Relaxed structures from a DFT study of the Σ17 (410)[001] symmetric tilt grain boundary in bcc W

They can include metastable forms and reference structures, such as a clean host or a free molecule. Learned potentials proposed many of the starting structures, and made any amorphous part.

One form of the boundary (W64), relaxed in r2SCAN:
64
Lattice="3.169 0 0 0 13.0661 0 0 0 25.1882" pbc="T T T"
W 3.035 3.481 0.489
W 1.451 8.425 0.724
W 3.053 0.41 1.157
W 1.44 5.365 1.601
W 3.042 10.336 1.789
W 1.473 2.347 2.409
W 3.023 7.267 2.696
W 1.469 12.32 2.941
W 2.993 4.216 3.664
W 1.454 9.151 3.764
W 3.104 1.213 4.286
W 1.353 6.154 4.642
W 3.037 11.061 4.658
W 1.584 3.04 5.918
W 0 8.164 5.918
W 1.584 12.914 5.918
W 1.816 6.154 7.195
W 0.132 11.061 7.179
W 0.065 1.213 7.551
W 1.715 9.151 8.073
W 0.176 4.216 8.173
W 1.7 12.32 8.896
W 0.146 7.267 9.141
W 1.696 2.347 9.427
W 0.127 10.336 10.048
W 1.729 5.365 10.235
W 0.116 0.41 10.68
W 1.718 8.425 11.113
W 0.134 3.481 11.347
W 1.707 11.509 11.893
W 0.134 6.533 12.215
W 1.707 1.558 12.538
W 0.134 9.586 13.083
W 1.718 4.641 13.318
W 0.116 12.656 13.751
W 1.729 7.702 14.196
W 0.127 2.73 14.383
W 1.696 10.72 15.003
W 0.146 5.799 15.29
W 1.7 0.746 15.535
W 0.176 8.85 16.258
W 1.715 3.915 16.358
W 0.065 11.853 16.88
W 1.816 6.912 17.236
W 0.132 2.005 17.252
W 1.584 0.152 18.513
W 0 4.902 18.513
W 1.584 10.026 18.513
W 3.037 2.005 19.773
W 1.353 6.912 19.789
W 3.104 11.853 20.145
W 1.454 3.915 20.667
W 2.993 8.85 20.767
W 1.469 0.746 21.49
W 3.023 5.799 21.735
W 1.473 10.72 22.022
W 3.042 2.73 22.642
W 1.44 7.702 22.829
W 3.053 12.656 23.274
W 1.451 4.641 23.707
W 3.035 9.586 23.942
W 1.462 1.558 24.487
W 3.035 6.533 24.81
W 1.462 11.509 25.132

One form of the boundary (W66), relaxed in r2SCAN:
66
Lattice="3.169 0 0 0 13.0661 0 0 0 25.9532" pbc="T T T"
W 0 9.8 -0.002
W 1.584 1.73 0.427
W 0 6.724 0.718
W 1.584 11.722 1.183
W 0 3.632 1.51
W 1.584 8.647 1.902
W 0 0.581 2.374
W 1.584 5.572 2.607
W 0 10.551 3.055
W 1.584 2.47 3.528
W 0 7.493 3.798
W 1.584 12.516 4.245
W 0 4.413 4.444
W 1.584 9.31 5.032
W 0 1.431 5.718
W 1.584 6.353 5.656
W 0 11.197 5.965
W 0 4.664 7.008
W 0 7.965 7.255
W 1.584 12.886 7.317
W 1.584 2.777 7.941
W 0 10.946 8.529
W 1.584 5.983 8.728
W 0 0.959 9.175
W 1.584 9.003 9.445
W 0 4.018 9.917
W 1.584 12.105 10.366
W 0 7.114 10.599
W 1.584 2.114 11.071
W 0 10.165 11.463
W 1.584 5.188 11.79
W 0 0.191 12.255
W 1.584 8.263 12.546
W 0 3.267 12.975
W 1.584 11.336 13.404
W 0 6.342 13.695
W 1.584 1.345 14.16
W 0 9.434 14.486
W 1.584 4.419 14.878
W 0 12.485 15.35
W 1.584 7.494 15.583
W 0 2.515 16.032
W 1.584 10.597 16.504
W 0 5.574 16.774
W 1.584 0.55 17.221
W 0 8.653 17.42
W 1.584 3.757 18.008
W 1.584 6.713 18.632
W 0 11.635 18.694
W 0 1.869 18.942
W 0 8.402 19.984
W 0 5.102 20.232
W 1.584 0.18 20.294
W 1.584 10.29 20.918
W 0 2.12 21.506
W 1.584 7.083 21.705
W 0 12.107 22.152
W 1.584 4.064 22.422
W 0 9.048 22.894
W 1.584 0.961 23.343
W 0 5.952 23.576
W 1.584 10.952 24.047
W 0 2.901 24.44
W 1.584 7.878 24.766
W 0 12.876 25.231
W 1.584 4.803 25.522

One form of the boundary (W64), relaxed in r2SCAN:
64
Lattice="3.169 0 0 0 13.0661 0 0 0 25.1886" pbc="T T T"
W 1.707 1.558 0.451
W 0.134 6.533 0.774
W 1.707 11.509 1.096
W 0.135 3.481 1.642
W 1.718 8.425 1.876
W 0.116 0.41 2.309
W 1.729 5.365 2.754
W 0.127 10.336 2.941
W 1.696 2.347 3.562
W 0.147 7.267 3.848
W 1.7 12.32 4.093
W 0.176 4.216 4.816
W 1.716 9.151 4.916
W 0.065 1.213 5.439
W 1.816 6.155 5.795
W 0.132 11.061 5.81
W 1.584 3.039 7.071
W 0 8.165 7.071
W 1.584 12.914 7.071
W 1.353 6.155 8.347
W 3.037 11.061 8.331
W 3.104 1.213 8.703
W 1.453 9.151 9.225
W 2.993 4.216 9.325
W 1.469 12.32 10.048
W 3.022 7.267 10.294
W 1.473 2.347 10.58
W 3.042 10.336 11.201
W 1.44 5.365 11.388
W 3.053 0.41 11.832
W 1.451 8.425 12.265
W 3.034 3.481 12.5
W 1.462 11.509 13.045
W 3.035 6.533 13.368
W 1.462 1.558 13.691
W 3.034 9.585 14.236
W 1.451 4.641 14.471
W 3.053 12.656 14.904
W 1.44 7.702 15.348
W 3.042 2.73 15.535
W 1.473 10.719 16.156
W 3.022 5.799 16.442
W 1.469 0.746 16.688
W 2.993 8.85 17.411
W 1.453 3.915 17.51
W 3.104 11.853 18.033
W 3.037 2.005 18.405
W 1.353 6.911 18.389
W 1.584 0.153 19.665
W 0 4.901 19.665
W 1.584 10.027 19.665
W 0.132 2.005 20.926
W 1.816 6.911 20.941
W 0.065 11.853 21.297
W 1.716 3.915 21.82
W 0.176 8.85 21.919
W 1.7 0.746 22.642
W 0.147 5.799 22.888
W 1.696 10.719 23.174
W 0.127 2.73 23.795
W 1.729 7.702 23.982
W 0.116 12.656 24.427
W 1.718 4.641 24.86
W 0.135 9.585 25.094

One form of the boundary (W134), relaxed in r2SCAN:
134
Lattice="6.338 0 0 0 13.0661 0 0 0 26.4348" pbc="T T T"
W 1.702 12.749 0.378
W 4.87 12.748 0.38
W 0.114 4.671 0.694
W 3.284 4.669 0.683
W 1.698 9.663 1.17
W 4.866 9.659 1.165
W 0.115 1.595 1.477
W 3.285 1.599 1.498
W 1.693 6.59 1.882
W 4.858 6.59 1.883
W 0.114 11.583 2.328
W 3.283 11.58 2.303
W 1.702 3.513 2.608
W 4.871 3.514 2.608
W 0.109 8.508 3.076
W 3.28 8.517 3.085
W 1.701 0.431 3.433
W 4.87 0.433 3.44
W 0.108 5.441 3.786
W 3.277 5.462 3.768
W 1.701 10.414 4.233
W 4.868 10.414 4.235
W 0.115 2.337 4.485
W 3.288 2.352 4.555
W 1.674 7.384 4.999
W 4.852 7.384 4.998
W 3.294 12.344 5.366
W 0.116 12.365 5.382
W 1.753 4.309 5.601
W 4.827 4.3 5.604
W 0.128 9.239 6.229
W 3.303 9.234 6.244
W 1.753 1.169 6.5
W 4.812 1.21 6.546
W 0.047 6.262 6.872
W 3.219 6.265 6.858
W 1.737 11.129 7.213
W 4.92 11.146 7.232
W 0.186 3.09 7.25
W 4.696 4.809 8.427
W 0.001 0.009 8.509
W 1.592 4.892 8.471
W 4.747 8.045 8.498
W 1.57 8.086 8.505
W 3.171 13.005 8.495
W 3.056 2.868 9.353
W 6.162 2.972 9.694
W 1.399 11.081 9.772
W 4.583 11.069 9.796
W 6.254 6.139 10.095
W 3.124 6.156 10.097
W 4.623 1.047 10.547
W 1.481 1.063 10.541
W 3.028 9.142 10.744
W 6.202 9.136 10.753
W 1.504 4.182 11.355
W 4.616 4.182 11.381
W 3.042 12.22 11.662
W 6.214 12.226 11.66
W 1.484 7.266 11.976
W 4.656 7.27 11.978
W 3.054 2.238 12.463
W 6.226 2.232 12.523
W 1.464 10.296 12.769
W 4.633 10.295 12.775
W 3.062 5.343 13.203
W 6.233 5.341 13.199
W 1.468 0.318 13.598
W 4.636 0.317 13.596
W 3.054 8.397 13.9
W 6.224 8.395 13.911
W 1.472 3.407 14.383
W 4.64 3.403 14.387
W 3.053 11.467 14.716
W 6.223 11.471 14.695
W 1.48 6.476 15.1
W 4.645 6.476 15.1
W 3.054 1.486 15.521
W 6.224 1.484 15.545
W 1.467 9.552 15.826
W 4.636 9.553 15.825
W 3.058 4.549 16.303
W 6.229 4.558 16.294
W 1.468 12.633 16.658
W 4.637 12.635 16.65
W 3.06 7.604 16.985
W 6.23 7.625 17.004
W 1.47 2.652 17.452
W 4.637 2.653 17.45
W 6.223 10.729 17.703
W 3.05 10.714 17.772
W 1.486 5.682 18.215
W 4.664 5.682 18.216
W 3.044 0.722 18.584
W 6.222 0.701 18.599
W 1.511 8.766 18.822
W 4.585 8.757 18.818
W 6.21 3.827 19.446
W 3.035 3.832 19.461
W 4.585 11.897 19.717
W 1.526 11.856 19.763
W 3.119 6.801 20.075
W 6.291 6.804 20.089
W 1.418 1.921 20.45
W 4.601 1.938 20.431
W 6.152 9.976 20.468
W 1.642 8.257 21.645
W 3.167 0.061 21.712
W 1.591 5.021 21.715
W 4.768 4.98 21.723
W 4.746 8.174 21.689
W 6.337 13.057 21.726
W 3.282 10.198 22.57
W 0.176 10.094 22.912
W 1.755 1.998 23.013
W 4.939 1.985 22.99
W 0.084 6.927 23.312
W 3.214 6.91 23.314
W 1.715 12.019 23.764
W 4.857 12.003 23.759
W 0.136 3.93 23.97
W 3.31 3.924 23.961
W 1.722 8.884 24.598
W 4.834 8.884 24.573
W 0.124 0.84 24.878
W 3.296 0.846 24.88
W 1.682 5.796 25.195
W 4.854 5.8 25.194
W 0.112 10.834 25.741
W 3.284 10.828 25.681
W 1.705 2.771 25.993
W 4.874 2.77 25.987
W 0.105 7.725 26.416
W 3.276 7.723 26.42

One form of the boundary (W138), relaxed in r2SCAN:
138
Lattice="6.338 0 0 0 13.0661 0 0 0 27.2314" pbc="T T T"
W 3.084 1.912 0.402
W 6.26 1.916 0.424
W 1.505 6.911 0.772
W 4.676 6.915 0.774
W 3.092 11.927 1.158
W 6.263 11.921 1.153
W 1.5 3.827 1.561
W 4.679 3.832 1.556
W 3.09 8.818 1.865
W 6.258 8.822 1.868
W 4.676 0.771 2.349
W 1.504 0.77 2.359
W 3.088 5.756 2.72
W 6.267 5.769 2.703
W 1.51 10.78 3.012
W 4.677 10.776 3.004
W 3.087 2.665 3.427
W 6.238 2.66 3.559
W 1.507 7.638 3.867
W 4.667 7.632 3.863
W 3.12 12.739 4.304
W 6.256 12.725 4.308
W 1.436 4.641 4.588
W 4.749 4.669 4.557
W 3.096 9.549 4.771
W 6.243 9.558 4.775
W 1.401 1.45 5.539
W 3.169 3.362 6.048
W 0 6.508 6.048
W 3.169 6.542 6.048
W 1.596 11.407 6.046
W 4.742 11.407 6.05
W 4.937 1.45 6.557
W 3.242 9.549 7.325
W 0.095 9.558 7.321
W 4.902 4.641 7.508
W 1.589 4.669 7.539
W 0.082 12.725 7.788
W 3.218 12.739 7.792
W 1.671 7.632 8.233
W 4.831 7.638 8.229
W 0.1 2.66 8.537
W 3.251 2.665 8.669
W 1.661 10.776 9.091
W 4.828 10.78 9.084
W 0.071 5.769 9.393
W 3.25 5.756 9.376
W 1.662 0.771 9.747
W 4.834 0.77 9.737
W 0.08 8.822 10.228
W 3.248 8.818 10.231
W 1.659 3.832 10.539
W 4.838 3.827 10.535
W 0.075 11.921 10.943
W 3.246 11.927 10.938
W 1.662 6.915 11.322
W 4.833 6.911 11.324
W 0.078 1.916 11.672
W 3.254 1.912 11.694
W 1.662 9.994 12.116
W 4.832 9.992 12.114
W 3.247 4.995 12.445
W 0.08 4.995 12.452
W 1.663 0 12.856
W 4.833 0 12.856
W 0.08 8.071 13.26
W 3.247 8.071 13.267
W 1.662 3.072 13.596
W 4.832 3.074 13.597
W 0.078 11.151 14.04
W 3.254 11.154 14.018
W 1.662 6.151 14.39
W 4.833 6.156 14.387
W 0.075 1.145 14.769
W 3.246 1.14 14.774
W 1.659 9.234 15.172
W 4.838 9.239 15.177
W 0.08 4.244 15.484
W 3.248 4.248 15.481
W 1.662 12.295 15.965
W 4.834 12.296 15.975
W 0.071 7.297 16.319
W 3.25 7.31 16.335
W 1.661 2.29 16.62
W 4.828 2.286 16.627
W 3.251 10.401 17.042
W 0.1 10.406 17.175
W 1.671 5.434 17.479
W 4.831 5.428 17.482
W 0.082 0.341 17.924
W 3.218 0.327 17.92
W 1.589 8.397 18.172
W 4.902 8.425 18.204
W 0.095 3.508 18.391
W 3.242 3.517 18.386
W 4.937 11.617 19.154
W 1.596 1.659 19.665
W 4.742 1.659 19.662
W 3.169 6.524 19.664
W 0 6.558 19.664
W 3.169 9.704 19.664
W 1.401 11.617 20.173
W 3.096 3.517 20.941
W 6.243 3.508 20.937
W 1.436 8.425 21.124
W 4.749 8.397 21.155
W 3.12 0.327 21.408
W 6.256 0.341 21.404
W 1.507 5.428 21.845
W 4.667 5.434 21.849
W 6.238 10.406 22.152
W 3.087 10.401 22.285
W 1.51 2.286 22.7
W 4.677 2.29 22.707
W 3.088 7.31 22.992
W 6.267 7.297 23.009
W 1.504 12.296 23.352
W 4.676 12.295 23.362
W 3.09 4.248 23.847
W 6.258 4.244 23.843
W 1.5 9.239 24.15
W 4.679 9.234 24.155
W 3.092 1.14 24.554
W 6.263 1.145 24.558
W 1.505 6.156 24.94
W 4.676 6.151 24.938
W 3.084 11.154 25.31
W 6.26 11.151 25.287
W 1.506 3.074 25.73
W 4.676 3.072 25.731
W 3.091 8.071 26.061
W 6.258 8.071 26.067
W 1.505 0 26.471
W 4.675 0 26.471
W 3.091 4.995 26.882
W 6.258 4.995 26.876
W 1.506 9.992 27.213
W 4.676 9.994 27.212

The cleaved cell (W66), relaxed in r2SCAN:
66
Lattice="3.169 0 0 0 13.0661 0 0 0 38.9532" pbc="T T F"
W 0.002 4.699 7.041
W 1.587 12.821 7.428
W 0.002 7.873 7.788
W 1.587 2.907 7.996
W 0.002 11.01 8.381
W 1.587 5.972 8.724
W 0.002 0.962 9.144
W 1.587 9.032 9.497
W 0.002 4.012 9.931
W 1.587 12.096 10.326
W 0.002 7.11 10.708
W 1.587 2.095 11.082
W 0.002 10.185 11.449
W 1.587 5.184 11.811
W 0.002 0.188 12.246
W 1.587 8.272 12.584
W 0.002 3.263 12.992
W 1.587 11.348 13.399
W 0.002 6.341 13.742
W 1.587 1.344 14.162
W 0.002 9.448 14.497
W 1.587 4.419 14.896
W 0.002 12.489 15.35
W 1.587 7.502 15.608
W 0.002 2.513 16.042
W 1.587 10.606 16.511
W 0.002 5.577 16.798
W 1.587 0.555 17.228
W 0.002 8.664 17.441
W 1.587 3.757 18.026
W 1.587 6.721 18.649
W 0.002 11.642 18.701
W 0.002 1.867 18.948
W 0.002 8.4 20.005
W 1.587 0.188 20.304
W 0.002 5.109 20.253
W 1.587 10.29 20.927
W 0.002 2.131 21.512
W 1.587 7.088 21.725
W 0.002 12.11 22.155
W 1.587 4.073 22.442
W 0.002 9.046 22.911
W 1.587 0.969 23.345
W 0.002 5.956 23.603
W 1.587 10.952 24.057
W 0.002 2.915 24.456
W 1.587 7.877 24.791
W 0.002 12.874 25.211
W 1.587 4.815 25.554
W 0.002 9.796 25.961
W 1.587 1.739 26.369
W 0.002 6.721 26.708
W 1.587 11.717 27.142
W 0.002 3.652 27.504
W 1.587 8.628 27.871
W 0.002 0.577 28.245
W 1.587 5.563 28.627
W 0.002 10.545 29.022
W 1.587 2.499 29.456
W 0.002 7.495 29.809
W 1.587 12.505 30.229
W 0.002 4.477 30.572
W 1.587 9.44 30.957
W 0.002 1.34 31.165
W 1.587 6.288 31.525
W 0.002 11.232 31.912

The cleaved cell (W66), relaxed in r2SCAN:
66
Lattice="3.169 0 0 0 13.0661 0 0 0 38.9532" pbc="T T F"
W 0.026 7.807 6.854
W 1.611 2.828 7.238
W 0.026 10.986 7.614
W 1.611 6.011 7.797
W 0.026 1.018 8.198
W 1.611 9.071 8.544
W 0.026 4.05 8.941
W 1.611 12.121 9.336
W 0.026 7.11 9.737
W 1.611 2.111 10.135
W 0.026 10.205 10.536
W 1.611 5.185 10.87
W 0.026 0.199 11.289
W 1.611 8.285 11.623
W 0.026 3.273 12.032
W 1.611 11.36 12.445
W 0.026 6.356 12.783
W 1.611 1.36 13.21
W 0.026 9.46 13.557
W 1.611 4.432 13.944
W 0.026 12.508 14.398
W 1.611 7.52 14.655
W 0.026 2.53 15.088
W 1.611 10.622 15.561
W 0.026 5.593 15.841
W 1.611 0.574 16.275
W 0.026 8.68 16.491
W 1.611 3.773 17.069
W 1.611 6.728 17.702
W 0.026 11.668 17.735
W 0.026 1.894 18.004
W 0.026 8.414 19.048
W 1.611 0.195 19.345
W 0.026 5.125 19.298
W 1.611 10.3 19.979
W 0.026 2.147 20.566
W 1.611 7.1 20.777
W 0.026 12.126 21.2
W 1.611 4.086 21.493
W 0.026 9.064 21.957
W 1.611 0.982 22.388
W 0.026 5.977 22.654
W 1.611 10.965 23.101
W 0.026 2.931 23.506
W 1.611 7.898 23.844
W 0.026 12.887 24.265
W 1.611 4.839 24.6
W 0.026 9.814 25.015
W 1.611 1.755 25.4
W 0.026 6.746 25.767
W 1.611 11.73 26.174
W 0.026 3.684 26.558
W 1.611 8.657 26.929
W 0.026 0.596 27.313
W 1.611 5.593 27.67
W 0.026 10.56 28.097
W 1.611 2.516 28.435
W 0.026 7.507 28.883
W 1.611 12.494 29.202
W 0.026 4.454 29.658
W 1.611 9.445 30.021
W 0.026 1.373 30.397
W 1.611 6.382 30.599
W 0.026 11.408 31.093
W 1.611 3.219 31.378
W 1.611 0.138 32.1
